Relaxed structures from a DFT study of these cases:
- (cyclopentadienyl)tris(dimethylamido)hafnium adsorbed on a full inhibitor layer of butyltrihydroxysilane (bound by Si(nBu)(OH)3 + H* → SiC4H11O2* + H2O; 2.8 per nm²) on amorphous SiO2 with 4.1 OH per nm²
- the reaction [C4H10O2Si]H* + HfCp(NMe2)3 → [C4H10O2Si]Hf(C5H5)(NMe2)2* + HNMe2 (HfCp(NMe2)3 = (cyclopentadienyl)tris(dimethylamido)hafnium) at a full inhibitor layer of butyltrihydroxysilane (bound by Si(nBu)(OH)3 + H* → SiC4H11O2* + H2O; 2.8 per nm²) on amorphous SiO2 with 4.1 OH per nm²
- the reaction O-H* + HfCp(NMe2)3 → O-Hf(C5H5)(NMe2)2* + HNMe2 (HfCp(NMe2)3 = (cyclopentadienyl)tris(dimethylamido)hafnium) at a full inhibitor layer of butyltrihydroxysilane (bound by Si(nBu)(OH)3 + H* → SiC4H11O2* + H2O; 2.8 per nm²) on amorphous SiO2 with 4.1 OH per nm²
- (cyclopentadienyl)tris(dimethylamido)hafnium adsorbed on a full inhibitor layer of butyltrihydroxysilane (bound by Si(nBu)(OH)3 + H* → SiC4H11O2* + H2O; 2.8 per nm²), less one molecule per cell, on amorphous SiO2 with 4.1 OH per nm²
- the reaction O-H* + HfCp(NMe2)3 → O-Hf(C5H5)(NMe2)2* + HNMe2 (HfCp(NMe2)3 = (cyclopentadienyl)tris(dimethylamido)hafnium) at a full inhibitor layer of butyltrihydroxysilane (bound by Si(nBu)(OH)3 + H* → SiC4H11O2* + H2O; 2.8 per nm²), less one molecule per cell, on amorphous SiO2 with 4.1 OH per nm²
- the reaction [C4H10O2Si]H* + HfCp(NMe2)3 → [C4H10O2Si]Hf(C5H5)(NMe2)2* + HNMe2 (HfCp(NMe2)3 = (cyclopentadienyl)tris(dimethylamido)hafnium) at a full inhibitor layer of butyltrihydroxysilane (bound by Si(nBu)(OH)3 + H* → SiC4H11O2* + H2O; 2.8 per nm²), less one molecule per cell, on amorphous SiO2 with 4.1 OH per nm²

They can include metastable forms and reference structures, such as a clean host or a free molecule. Learned potentials proposed many of the starting structures, and made any amorphous part.

A slab (C27H75HfN3O68Si33), relaxed in r2SCAN+rVV10 with the first 34 atoms held:
207
Lattice="12.0481 0 0 -0.1842 12.0409 0 0 0 32.5" pbc="T T F"
H 6.495 8.504 6
H 1.397 2.37 6.221
H 5.891 4.253 6.189
H 11.44 11.547 6.236
O 0.269 11.591 6.618
O 0.771 2.226 6.933
O 8.161 3.645 7.092
H 10.633 4.226 7.212
Si 6.606 3.958 7.436
Si 6.571 8.685 7.449
Si 0.771 0.764 7.654
O 7.192 10.182 7.744
H 2.94 4.14 7.884
Si 9.444 3.98 8.027
O 5.941 2.668 8.148
O 7.549 7.546 8.092
O 5.076 8.57 8.086
O 2.237 0.405 8.21
O 6.488 5.182 8.481
O 9.145 0.083 8.704
O 11.695 0.874 8.784
O 9.067 5.368 8.81
O 3.884 10.753 8.875
O 9.703 2.679 8.951
Si 7.654 6.183 8.968
Si 7.948 10.878 9.001
Si 3.326 0.06 9.347
Si 10.2 1.178 9.301
Si 4.285 9.267 9.312
O 8.806 9.659 9.647
O 2.968 8.441 9.835
O 6.863 11.426 10.101
O 5.329 9.28 10.562
O 2.308 11.819 10.685
Si 3.013 4.308 9.335
O 3.022 5.901 9.488
O 4.474 1.163 9.663
Si 5.367 2.515 9.676
O 4.38 3.744 9.99
O 1.792 3.629 10.162
O 7.321 6.466 10.52
Si 2.838 7.033 10.597
O 6.518 2.625 10.844
O 10.314 1.086 10.901
Si 9.214 9.486 11.205
O 1.387 6.81 11.29
O 10.701 10.034 11.405
O 11.723 3.248 11.548
O 4.115 7.044 11.616
Si 1.291 3.341 11.679
O 9.029 7.981 11.732
Si 7.1 11.471 11.705
Si 10.457 2.329 11.928
O 9.035 3.163 11.866
Si 4.963 8.415 11.93
Si 7.678 7.106 11.956
Si 2.009 0.331 12.12
O 7.947 0.844 12.058
Si 7.584 2.407 12.056
O 8.191 10.361 12.101
O 2.008 1.965 12.202
O 0.297 11.92 12.292
O 6.414 7.985 12.503
O 1.634 4.61 12.657
Si 11.473 10.63 12.69
O 5.851 11.288 12.709
Si 1.087 6.153 12.753
O 3.942 9.302 12.816
O 8.021 5.979 13.04
O 0.43 9.443 13.11
O 11.61 6.191 13.323
O 2.722 11.675 13.288
O 10.722 1.799 13.414
O 7.139 2.716 13.591
H 9.181 3.854 13.804
O 1.853 7.195 13.755
O 10.392 11.175 13.787
Si 3.345 10.301 13.942
H 4.373 6.132 14.277
Si 1.112 8.563 14.295
H 7.964 10.233 14.367
Si 5.953 11.231 14.365
Si 10.354 0.618 14.458
Si 8.47 5.784 14.587
O 9.177 4.309 14.656
O 8.809 0.893 14.838
H 2.219 1.612 14.837
O 7.126 10.235 14.841
O 6.24 0.687 14.928
Si 7.431 1.768 14.924
Si 11.276 6.627 14.896
O 4.684 6.821 14.872
O 2.256 9.54 14.873
O 4.547 10.691 14.927
O 9.674 6.777 15.045
O 11.907 8.107 15.201
O 1.523 2.109 15.276
O 7.209 5.974 15.537
O 11.326 0.698 15.719
H 2.113 3.669 15.886
O -0.035 5.59 15.884
H 2.877 7.053 16.03
Si 5.732 6.437 16.087
O 2.433 4.546 16.18
O 7.366 2.579 16.29
H 9.77 3.749 16.254
Si 0.628 1.303 16.425
H 2.182 11.655 16.416
H 6.492 8.656 16.502
H 4.261 4.832 16.739
O 2.145 7.044 16.663
Si 1.354 5.613 16.808
H 9.967 10.493 16.827
O 5.183 5.115 16.88
O 9.741 3.339 17.136
C 5.894 7.962 17.102
H 8.615 9.386 17.079
H 7.819 11.761 17.06
H 4.905 8.43 17.186
H 0.281 10.225 17.174
C 1.489 12.034 17.177
H 3.484 2.215 17.366
H 11.303 2.774 17.438
O 0.177 2.436 17.485
C 9.198 10.184 17.541
H 4.223 11.909 17.589
Si 8.218 2.963 17.65
H 2.561 9.574 17.848
H 2.306 0.515 17.908
H 6.594 4.474 17.894
C 0.835 10.848 17.886
C 8.324 11.363 17.946
H 10.16 0.696 18.014
H 4.975 2.866 18.043
H 5.88 0.66 18.131
C 3.997 2.445 18.315
O 7.452 4.242 18.29
H 10.778 5.147 18.313
H 9.716 9.761 18.408
C 4.918 0.259 18.483
H 7.339 7.077 18.485
C 6.506 7.791 18.502
C 9.301 0.428 18.637
C 0.864 5.351 18.571
H 11.28 6.794 18.599
C 1.883 9.996 18.598
H 7.526 11.026 18.618
H 0.093 11.205 18.611
H 3.424 3.233 18.816
H 1.005 4.292 18.809
H 0.701 8.207 18.778
H 6.939 8.746 18.82
C 11.469 5.756 18.902
C 8.47 1.678 18.959
N 4.147 1.28 19.16
H 1.57 5.911 19.195
H 2.495 10.646 19.235
H 4.933 11.459 19.151
H 5.056 6.39 19.277
H 7.508 1.389 19.394
C 1.275 8.874 19.42
H 4.657 8.076 19.544
H 9.721 0.025 19.566
H 0.823 1.819 19.598
C 5.488 7.36 19.553
H 8.969 2.259 19.749
H 2.044 8.278 19.917
H 8.983 5.451 20.106
H 0.596 9.256 20.189
H 6.016 2.674 20.307
C 11.129 5.604 20.379
H 9.547 7.088 20.431
H 5.668 4.39 20.511
C 1.095 1.611 20.624
H 11.272 4.557 20.669
C 9.702 6.035 20.687
H 0.912 11.423 20.716
C 6.1 7.286 20.944
C 5.733 3.429 21.04
H 11.839 6.189 20.977
H 6.878 6.521 20.988
Hf 3.518 1.367 21.116
C 1.233 0.328 21.217
H 6.558 8.241 21.217
H 6.352 11.246 21.235
H 4.451 9.718 21.305
H 1.357 3.646 21.488
C 1.361 2.575 21.626
N 4.472 3.094 21.686
H 9.46 5.913 21.745
H 5.354 7.047 21.704
H 6.325 0.88 21.778
H 6.553 3.519 21.77
H 2.874 10.296 21.849
N 4.369 11.774 21.763
C 5.805 11.894 21.94
H 3.961 5.118 22.004
C 3.948 10.411 21.997
C 1.576 0.505 22.576
C 4.105 4.182 22.568
C 1.659 1.889 22.828
H 4.194 10.075 23.017
H 6.115 11.602 22.954
H 3.187 3.974 23.112
H 4.896 4.379 23.308
H 1.582 11.761 23.292
H 1.918 2.339 23.775

A slab (C27H75HfN3O68Si33), relaxed in r2SCAN+rVV10 with the first 34 atoms held:
207
Lattice="12.0481 0 0 -0.1842 12.0409 0 0 0 32.5" pbc="T T F"
H 6.495 8.504 6
H 1.397 2.37 6.221
H 5.891 4.253 6.189
H 11.44 11.547 6.236
O 0.269 11.591 6.618
O 0.771 2.226 6.933
O 8.161 3.645 7.092
H 10.633 4.226 7.212
Si 6.606 3.958 7.436
Si 6.571 8.685 7.449
Si 0.771 0.764 7.654
O 7.192 10.182 7.744
H 2.94 4.14 7.884
Si 9.444 3.98 8.027
O 5.941 2.668 8.148
O 7.549 7.546 8.092
O 5.076 8.57 8.086
O 2.237 0.405 8.21
O 6.488 5.182 8.481
O 9.145 0.083 8.704
O 11.695 0.874 8.784
O 9.067 5.368 8.81
O 3.884 10.753 8.875
O 9.703 2.679 8.951
Si 7.654 6.183 8.968
Si 7.948 10.878 9.001
Si 3.326 0.06 9.347
Si 10.2 1.178 9.301
Si 4.285 9.267 9.312
O 8.806 9.659 9.647
O 2.968 8.441 9.835
O 6.863 11.426 10.101
O 5.329 9.28 10.562
O 2.308 11.819 10.685
Si 3.017 4.303 9.339
O 3.002 5.896 9.507
O 4.471 1.167 9.664
Si 5.372 2.516 9.678
O 4.392 3.752 9.986
O 1.811 3.602 10.169
O 7.308 6.468 10.515
Si 2.826 7.037 10.607
O 6.526 2.622 10.841
O 10.318 1.074 10.898
Si 9.197 9.481 11.211
O 1.388 6.821 11.324
O 10.684 10.021 11.429
O 11.726 3.243 11.531
O 4.108 7.05 11.629
Si 1.291 3.334 11.682
O 9.011 7.975 11.738
Si 7.096 11.484 11.706
O 9.048 3.163 11.845
Si 10.463 2.323 11.915
Si 4.967 8.422 11.926
Si 7.673 7.082 11.958
Si 1.996 0.32 12.119
O 7.957 0.849 12.056
Si 7.595 2.416 12.054
O 8.171 10.356 12.107
O 1.985 1.956 12.242
O 0.285 11.904 12.278
O 6.402 7.955 12.516
O 1.629 4.601 12.661
Si 11.468 10.618 12.705
O 5.84 11.318 12.706
Si 1.091 6.142 12.783
O 3.965 9.291 12.849
O 8.025 5.937 13.017
O 0.43 9.43 13.118
O 11.61 6.18 13.341
O 2.7 11.652 13.276
O 10.732 1.797 13.401
H 4.582 5.872 13.457
O 7.177 2.732 13.589
H 9.305 3.806 13.778
O 1.856 7.175 13.797
O 10.411 11.179 13.817
Si 3.336 10.305 13.952
O 4.982 5.28 14.101
Si 1.105 8.546 14.307
H 7.932 10.233 14.372
Si 5.941 11.27 14.365
Si 10.372 0.632 14.468
O 9.295 4.281 14.617
Si 8.482 5.701 14.557
H 2.001 2.086 14.746
O 7.092 10.25 14.842
O 6.261 0.718 14.935
O 8.829 0.906 14.853
Si 7.457 1.794 14.925
Si 11.227 6.624 14.9
H 5.409 8.176 14.876
O 2.25 9.53 14.88
O 4.524 10.753 14.925
O 9.621 6.773 15.018
O 11.882 8.099 15.201
O 1.368 2.442 15.377
O 7.215 5.756 15.523
Si 5.565 5.875 15.509
O 11.354 0.748 15.719
C 5.089 7.638 15.774
H 3.994 7.689 15.805
O 11.904 5.585 15.926
H 2.041 11.698 16.125
H 1.964 3.829 16.232
O 7.4 2.629 16.275
H 9.797 3.813 16.342
Si 0.611 1.425 16.452
O 2.232 4.637 16.718
O 5.108 4.867 16.716
H 4.143 4.767 16.825
H 9.881 10.587 16.839
H 5.416 9.415 16.939
C 1.789 0.131 17.01
O 1.815 7.129 16.979
H 6.77 8.308 16.962
C 5.677 8.353 16.998
Si 1.039 5.688 17.091
H 8.559 9.449 17.104
H 7.723 11.823 17.079
O 9.706 3.467 17.246
H 0.235 10.546 17.446
H 2.62 0.648 17.507
H 2.5 9.567 17.539
H 11.243 2.747 17.584
H 1.532 7.824 17.579
C 9.124 10.263 17.559
O 0.094 2.36 17.661
Si 8.166 3.04 17.673
H 6.52 4.532 17.822
C 1.043 11.097 17.943
H 10.255 5.92 18.013
C 8.227 11.424 17.964
H 10.066 0.747 18.056
O 7.316 4.261 18.315
H 4.104 7.682 18.295
C 5.192 7.807 18.334
H 9.657 9.861 18.426
C 2.123 10.124 18.405
H 5.073 2.495 18.544
H 5.605 6.807 18.493
H 11.077 7.341 18.621
H 7.43 11.068 18.627
C 9.195 0.487 18.665
C 0.205 5.506 18.733
C 10.92 6.269 18.808
H 2.976 10.699 18.772
H 0.593 11.577 18.82
H 0.033 4.445 18.931
C 8.372 1.744 18.971
C 4.396 1.953 19.19
H 2.553 3.205 19.153
H 0.726 8.654 19.226
H 7.39 1.487 19.382
H 8.212 6.521 19.399
H 5.146 9.712 19.362
C 3.072 2.33 19.515
H 4.722 4.68 19.536
H 0.888 5.855 19.518
C 5.574 8.714 19.495
C 1.64 9.191 19.509
H 9.6 0.079 19.599
H 6.66 8.824 19.563
H 5.613 0.193 19.822
H 8.858 2.314 19.777
H 2.397 8.453 19.786
C 4.683 0.741 19.866
C 10.2 6.101 20.141
H 9.051 7.937 20.051
H 3.669 5.967 20.154
C 8.884 6.865 20.188
H 10.013 5.032 20.302
C 2.542 1.354 20.39
C 4.516 5.306 20.405
H 1.386 9.762 20.406
H 5.22 8.321 20.451
C 3.539 0.371 20.609
H 5.394 5.951 20.554
H 1.548 1.355 20.811
H 10.858 6.425 20.955
H 8.372 6.727 21.143
H 3.261 11.542 21.244
N 4.247 4.515 21.583
H 7.78 0.719 21.667
Hf 4.417 2.491 21.705
H 8.217 3.172 21.723
N 6.379 2.227 22.189
H 6.907 4.257 22.216
H 6.223 0.128 22.28
C 6.969 0.921 22.386
C 7.354 3.279 22.397
H 3.05 6.007 22.489
C 3.93 5.379 22.704
H 1.647 2.721 22.795
H 4.763 6.064 22.926
H 7.403 0.827 23.394
H 7.746 3.261 23.425
N 3.536 2.115 23.502
H 3.725 4.792 23.6
C 2.109 2.28 23.683
H 1.601 1.325 23.891
H 1.892 2.952 24.526
H 5.234 1.517 24.572
C 4.158 1.616 24.71
H 3.754 0.635 25.003
H 3.985 2.298 25.556

A slab (C27H75HfN3O68Si33), relaxed in r2SCAN+rVV10 with the first 34 atoms held:
207
Lattice="12.0481 0 0 -0.1842 12.0409 0 0 0 32.5" pbc="T T F"
H 6.495 8.504 6
H 1.397 2.37 6.221
H 5.891 4.253 6.189
H 11.44 11.547 6.236
O 0.269 11.591 6.618
O 0.771 2.226 6.933
O 8.161 3.645 7.092
H 10.633 4.226 7.212
Si 6.606 3.958 7.436
Si 6.571 8.685 7.449
Si 0.771 0.764 7.654
O 7.192 10.182 7.744
H 2.94 4.14 7.884
Si 9.444 3.98 8.027
O 5.941 2.668 8.148
O 7.549 7.546 8.092
O 5.076 8.57 8.086
O 2.237 0.405 8.21
O 6.488 5.182 8.481
O 9.145 0.083 8.704
O 11.695 0.874 8.784
O 9.067 5.368 8.81
O 3.884 10.753 8.875
O 9.703 2.679 8.951
Si 7.654 6.183 8.968
Si 7.948 10.878 9.001
Si 3.326 0.06 9.347
Si 10.2 1.178 9.301
Si 4.285 9.267 9.312
O 8.806 9.659 9.647
O 2.968 8.441 9.835
O 6.863 11.426 10.101
O 5.329 9.28 10.562
O 2.308 11.819 10.685
Si 3.003 4.306 9.339
O 2.968 5.897 9.496
O 4.467 1.171 9.665
Si 5.361 2.522 9.672
O 4.382 3.758 9.982
O 1.804 3.599 10.177
O 7.331 6.463 10.522
Si 2.845 7.037 10.608
O 6.513 2.629 10.836
O 10.323 1.084 10.902
Si 9.233 9.486 11.2
O 1.415 6.828 11.354
O 10.725 10.025 11.41
O 11.732 3.244 11.566
O 4.148 7.036 11.584
Si 1.299 3.331 11.696
O 9.053 7.978 11.719
Si 7.109 11.463 11.702
O 9.036 3.164 11.815
Si 10.452 2.337 11.923
Si 4.981 8.401 11.93
Si 7.593 2.417 12.031
Si 7.694 7.113 11.951
Si 2.023 0.316 12.13
O 7.928 0.847 12.062
O 8.222 10.373 12.098
O 2.005 1.952 12.242
O 0.317 11.896 12.329
O 6.451 8.021 12.484
O 1.65 4.596 12.677
Si 11.481 10.608 12.71
O 5.869 11.241 12.709
Si 1.133 6.143 12.807
O 3.944 9.272 12.825
O 8.037 5.999 13.049
O 0.426 9.411 13.145
O 2.754 11.66 13.282
O 10.696 1.794 13.409
O 11.667 6.182 13.41
O 7.184 2.748 13.575
O 1.906 7.181 13.822
O 10.39 11.164 13.796
Si 3.37 10.289 13.943
H 8.97 3.819 14.003
Si 1.142 8.554 14.329
Si 10.329 0.612 14.45
H 7.978 10.22 14.378
Si 5.971 11.222 14.362
Si 8.456 5.869 14.61
O 4.812 6.744 14.56
H 3.847 6.78 14.602
H 2.005 1.842 14.723
O 9.17 4.4 14.746
O 8.786 0.891 14.835
O 6.213 0.7 14.875
Si 7.41 1.771 14.896
O 2.276 9.55 14.893
O 7.162 10.272 14.886
O 4.573 10.668 14.93
Si 11.276 6.647 14.957
O 9.679 6.854 15.043
O 1.385 2.284 15.311
O -0.092 8.109 15.268
O 7.193 6.13 15.54
O 11.293 0.708 15.717
H 2.019 3.764 15.938
Si 5.632 6.457 15.946
O 11.92 5.623 16.026
O 7.317 2.614 16.237
O 2.342 4.614 16.304
Si 0.55 1.388 16.433
H 9.69 3.826 16.364
H 2.076 11.693 16.375
H 4.174 4.849 16.599
H 6.267 8.672 16.61
O 5.121 5.077 16.674
O 2.059 7.049 16.824
Si 1.242 5.626 16.97
C 5.625 7.919 17.08
H 4.617 8.354 17.083
C 1.621 0.083 17.155
O 9.637 3.37 17.225
H 0.072 10.444 17.151
H 7.884 12.013 17.321
H 3.589 2.152 17.402
H 4.149 11.787 17.42
H 11.174 2.774 17.509
H 1.865 7.731 17.473
O 0.051 2.435 17.552
Si 8.09 2.976 17.646
H 8.313 9.56 17.618
H 9.715 0.429 17.689
H 5.937 0.34 17.83
H 6.475 4.5 17.805
H 2.327 9.627 17.845
H 2.301 0.563 17.869
H 5.201 2.653 17.898
H 10.013 9.947 17.872
C 0.684 11.003 17.87
C 8.734 0.255 18.146
C 4.976 0.029 18.265
C 4.237 2.299 18.284
O 7.287 4.237 18.277
H 10.688 5.143 18.409
C 9.052 9.827 18.379
H 6.957 6.98 18.529
C 6.079 7.639 18.522
H 0.193 8.415 18.619
C 1.626 10.041 18.585
H -0.019 11.427 18.6
C 0.774 5.264 18.725
C 8.228 1.544 18.806
H 3.803 3.11 18.879
H 0.942 4.194 18.879
H 4.589 6.127 18.897
H 4.962 11.174 18.867
H 6.408 8.574 18.991
N 4.392 1.09 19.066
C 11.378 5.598 19.124
H 11.202 6.678 19.066
H 9.14 8.983 19.068
C 8.65 11.109 19.099
H 7.259 1.373 19.29
C 0.863 8.94 19.307
H 2.252 10.596 19.294
H 1.484 5.782 19.383
C 4.987 7.021 19.389
H 1.252 1.923 19.517
H 4.15 7.731 19.458
H 8.91 1.843 19.614
H 7.683 10.968 19.594
H 1.524 8.208 19.776
H 9.37 11.342 19.893
H 0.227 9.357 20.093
H 8.873 5.031 20.193
H 6.056 3.206 20.437
C 1.561 1.792 20.544
C 11.019 5.113 20.524
H 11.169 4.027 20.57
H 6.309 5.941 20.711
C 5.489 6.66 20.78
H 5.593 9.838 20.773
C 9.584 5.46 20.903
H 9.431 6.544 20.899
H 2.479 3.761 21.046
H 0.743 11.749 20.993
Hf 3.911 0.957 21.056
C 1.385 0.628 21.326
H 11.717 5.544 21.253
H 5.863 7.542 21.308
H 3.324 9.069 21.303
H 6.074 11.476 21.263
C 2.2 2.762 21.352
H 4.703 6.214 21.394
C 6.276 2.988 21.484
C 5.425 10.633 21.517
H 7.358 2.795 21.56
N 4.028 11.041 21.55
H 9.329 5.093 21.9
N 5.502 1.865 21.961
C 3.203 9.935 21.973
H 2.148 10.206 21.98
H 6.073 3.901 22.068
H 5.752 10.241 22.493
C 1.898 0.886 22.624
C 2.398 2.205 22.641
H 3.476 9.591 22.984
H 1.92 0.189 23.448
C 5.758 1.604 23.361
H 6.813 1.342 23.534
H 2.873 2.696 23.477
H 5.15 0.766 23.719
H 5.533 2.479 23.995

A slab (C16H52O68Si33), relaxed in r2SCAN+rVV10 with the first 34 atoms held:
169
Lattice="12.0481 0 0 -0.1842 12.0409 0 0 0 30" pbc="T T F"
H 6.495 8.504 6
H 1.397 2.37 6.221
H 5.891 4.253 6.189
H 11.44 11.547 6.236
O 0.269 11.591 6.618
O 0.771 2.226 6.933
O 8.161 3.645 7.092
H 10.633 4.226 7.212
Si 6.606 3.958 7.436
Si 6.571 8.685 7.449
Si 0.771 0.764 7.654
O 7.192 10.182 7.744
H 2.94 4.14 7.884
Si 9.444 3.98 8.027
O 5.941 2.668 8.148
O 7.549 7.546 8.092
O 5.076 8.57 8.086
O 2.237 0.405 8.21
O 6.488 5.182 8.481
O 9.145 0.083 8.704
O 11.695 0.874 8.784
O 9.067 5.368 8.81
O 3.884 10.753 8.875
O 9.703 2.679 8.951
Si 7.654 6.183 8.968
Si 7.948 10.878 9.001
Si 3.326 0.06 9.346
Si 10.2 1.178 9.301
Si 4.285 9.267 9.312
O 8.806 9.659 9.647
O 2.968 8.441 9.835
O 6.863 11.426 10.101
O 5.329 9.28 10.562
O 2.308 11.819 10.685
Si 3.01 4.303 9.339
O 2.971 5.894 9.496
O 4.466 1.171 9.666
Si 5.366 2.52 9.672
O 4.389 3.758 9.983
O 1.816 3.587 10.178
O 7.329 6.461 10.52
Si 2.844 7.035 10.605
O 6.528 2.626 10.822
O 10.32 1.08 10.901
Si 9.222 9.481 11.203
O 1.411 6.826 11.346
O 10.71 10.027 11.418
O 11.731 3.244 11.545
O 4.145 7.035 11.584
Si 1.296 3.33 11.691
O 9.045 7.974 11.726
Si 7.106 11.468 11.703
O 9.043 3.161 11.85
Si 10.46 2.328 11.922
Si 4.983 8.397 11.93
Si 7.588 2.415 12.036
Si 7.692 7.099 11.955
Si 2.019 0.31 12.13
O 7.94 0.847 12.058
O 8.205 10.364 12.101
O 1.991 1.952 12.265
O 0.308 11.901 12.314
O 6.45 8.008 12.488
O 1.636 4.596 12.674
Si 11.473 10.617 12.711
O 5.861 11.261 12.709
Si 1.116 6.145 12.798
O 3.956 9.263 12.839
O 8.034 5.968 13.036
O 0.431 9.427 13.135
O 2.745 11.645 13.275
O 10.734 1.798 13.407
O 11.641 6.185 13.379
O 7.128 2.742 13.556
O 1.881 7.178 13.821
O 10.389 11.181 13.8
H 9.231 3.848 13.888
Si 3.367 10.285 13.947
Si 1.126 8.559 14.324
H 7.939 10.17 14.301
Si 5.968 11.231 14.363
Si 10.335 0.63 14.457
H 1.718 2.073 14.559
Si 8.456 5.793 14.592
O 4.83 6.644 14.553
H 3.87 6.727 14.603
O 9.193 4.334 14.719
O 8.799 0.951 14.829
O 6.234 0.696 14.899
Si 7.401 1.801 14.889
Si 11.249 6.651 14.928
O 2.268 9.545 14.892
O 7.165 10.274 14.863
O 4.567 10.681 14.932
O 9.648 6.82 15.025
O 11.912 8.121 15.231
O 1.253 2.454 15.31
O 7.194 5.979 15.541
O 11.308 0.713 15.724
Si 5.648 6.375 15.945
H 1.986 3.838 15.981
O 11.923 5.638 15.985
O 7.281 2.657 16.22
H 2.152 11.866 16.273
Si 0.528 1.469 16.433
H 9.633 3.807 16.448
O 2.321 4.658 16.403
H 6.364 8.59 16.516
H 4.129 4.854 16.661
O 5.085 5.049 16.726
O 2.005 7.127 16.818
Si 1.201 5.697 16.984
C 5.704 7.877 17.022
H 4.712 8.346 17.023
C 1.738 0.245 17.089
H 7.819 11.965 17.226
O 9.545 3.397 17.327
H 0.278 10.553 17.254
H 8.47 9.545 17.409
H 1.848 7.793 17.492
H 9.626 0.44 17.62
O 0.001 2.429 17.614
H 11.128 2.769 17.583
H 2.446 0.808 17.711
Si 7.988 2.953 17.672
H 2.577 9.796 17.794
H 10.122 10.038 17.768
H 6.34 4.429 17.883
C 0.921 11.157 17.905
C 8.652 0.209 18.063
C 9.148 9.825 18.219
H 10.559 5.423 18.326
O 7.14 4.145 18.366
H 7 6.914 18.487
C 6.169 7.629 18.466
C 1.946 10.245 18.571
C 0.634 5.427 18.722
H 0.263 11.577 18.675
C 8.086 1.456 18.753
H 11.164 6.992 18.803
H 0.695 4.355 18.929
H 4.583 6.245 18.928
H 0.537 8.612 18.855
H 6.567 8.558 18.89
H 9.264 8.956 18.87
C 11.255 5.918 19.008
C 8.623 11.039 18.975
H 7.087 1.25 19.151
H 2.621 10.845 19.19
H 1.348 5.91 19.4
C 5.052 7.127 19.376
H 4.273 7.899 19.425
C 1.281 9.175 19.429
H 7.656 10.804 19.435
H 8.702 1.716 19.624
H 2.002 8.47 19.847
H 9.3 11.292 19.8
H 8.69 5.539 20.005
H 0.74 9.627 20.264
C 10.81 5.646 20.44
H 9.231 7.135 20.523
H 10.927 4.575 20.642
H 6.272 5.975 20.737
C 9.366 6.062 20.686
C 5.548 6.792 20.775
H 11.48 6.162 21.137
H 6.042 7.653 21.234
H 4.731 6.486 21.432
H 9.05 5.841 21.707
